Relaxed structures: TiNBr on HfSe3

In the stack, the two sheets are strained by up to about 3% to share a cell.

The stack (Br16Hf10N16Se30Ti16), relaxed in r2SCAN+rVV10:
88
Lattice="6.6415 0 0 -2.9838 15.516 0 0 0 29.1487" pbc="T T F"
Se -0.111 1.208 7.016
Se 4.569 2.519 7.016
Se 1.947 4.311 7.015
Se -0.014 5.623 7.016
Se 4.008 7.413 7.016
Se 2.048 8.728 7.015
Se -0.574 10.516 7.016
Se 4.109 11.832 7.016
Se 1.486 13.622 7.015
Se -0.475 14.935 7.017
Hf 4.52 0.312 8.628
Hf -0.063 3.415 8.628
Hf 1.997 6.518 8.626
Hf 4.058 9.622 8.628
Hf -0.524 12.726 8.627
Se 2.228 1.863 9.571
Se 4.283 4.967 9.569
Se -0.293 8.07 9.567
Se 1.768 11.173 9.569
Se 3.829 14.276 9.571
Se 5.548 1.863 10.586
Se 0.967 4.968 10.587
Se 3.026 8.069 10.587
Se -1.553 11.174 10.587
Se 0.506 14.276 10.588
Hf 1.204 0.31 11.533
Hf 3.25 3.419 11.532
Hf 5.312 6.523 11.524
Hf 0.74 9.62 11.527
Hf 2.801 12.721 11.529
Se 5.276 4.31 13.1
Se 0.675 7.409 13.145
Se -1.275 8.739 13.121
Se 2.746 10.514 13.145
Se 0.788 11.83 13.138
Se 2.844 14.931 13.121
Se 3.215 1.216 13.15
Se 1.242 2.512 13.155
Se 3.316 5.624 13.167
Se -1.835 13.621 13.157
Br 1.964 0.166 16.639
Br 2.057 4.052 16.64
Br 2.146 7.934 16.64
Br -1.099 11.799 16.637
Br 2.226 11.819 16.646
Br 5.287 0.18 16.651
Br 5.375 4.043 16.657
Br -1.18 7.913 16.653
Ti 0.309 0.17 18.634
Ti 3.631 0.171 18.634
Ti 0.395 4.049 18.636
Ti 3.715 4.05 18.636
Ti 0.479 7.928 18.634
Ti 3.798 7.928 18.636
Ti 0.562 11.808 18.631
Ti 3.884 11.807 18.632
N 0.352 2.109 19.063
N 3.673 2.109 19.063
N 0.438 5.988 19.064
N 3.758 5.988 19.064
N 0.521 9.868 19.06
N 3.842 9.868 19.062
N 0.606 13.746 19.062
N 3.926 13.746 19.063
N 1.971 0.17 19.755
N 5.291 0.17 19.757
N 2.055 4.049 19.756
N 5.376 4.049 19.758
N -1.18 7.929 19.757
N 2.14 7.928 19.755
N -1.097 11.807 19.752
N 2.223 11.807 19.753
Ti 2.012 2.11 20.184
Ti 5.333 2.11 20.185
Ti 2.097 5.99 20.185
Ti 5.418 5.989 20.185
Ti -1.14 9.868 20.184
Ti 2.18 9.87 20.183
Ti -1.055 13.747 20.184
Ti 2.265 13.747 20.184
Br 0.353 2.11 22.172
Br 3.673 2.11 22.172
Br 0.437 5.989 22.172
Br 3.757 5.989 22.172
Br 0.521 9.869 22.171
Br 3.842 9.869 22.171
Br 0.605 13.747 22.171
Br 3.926 13.747 22.171
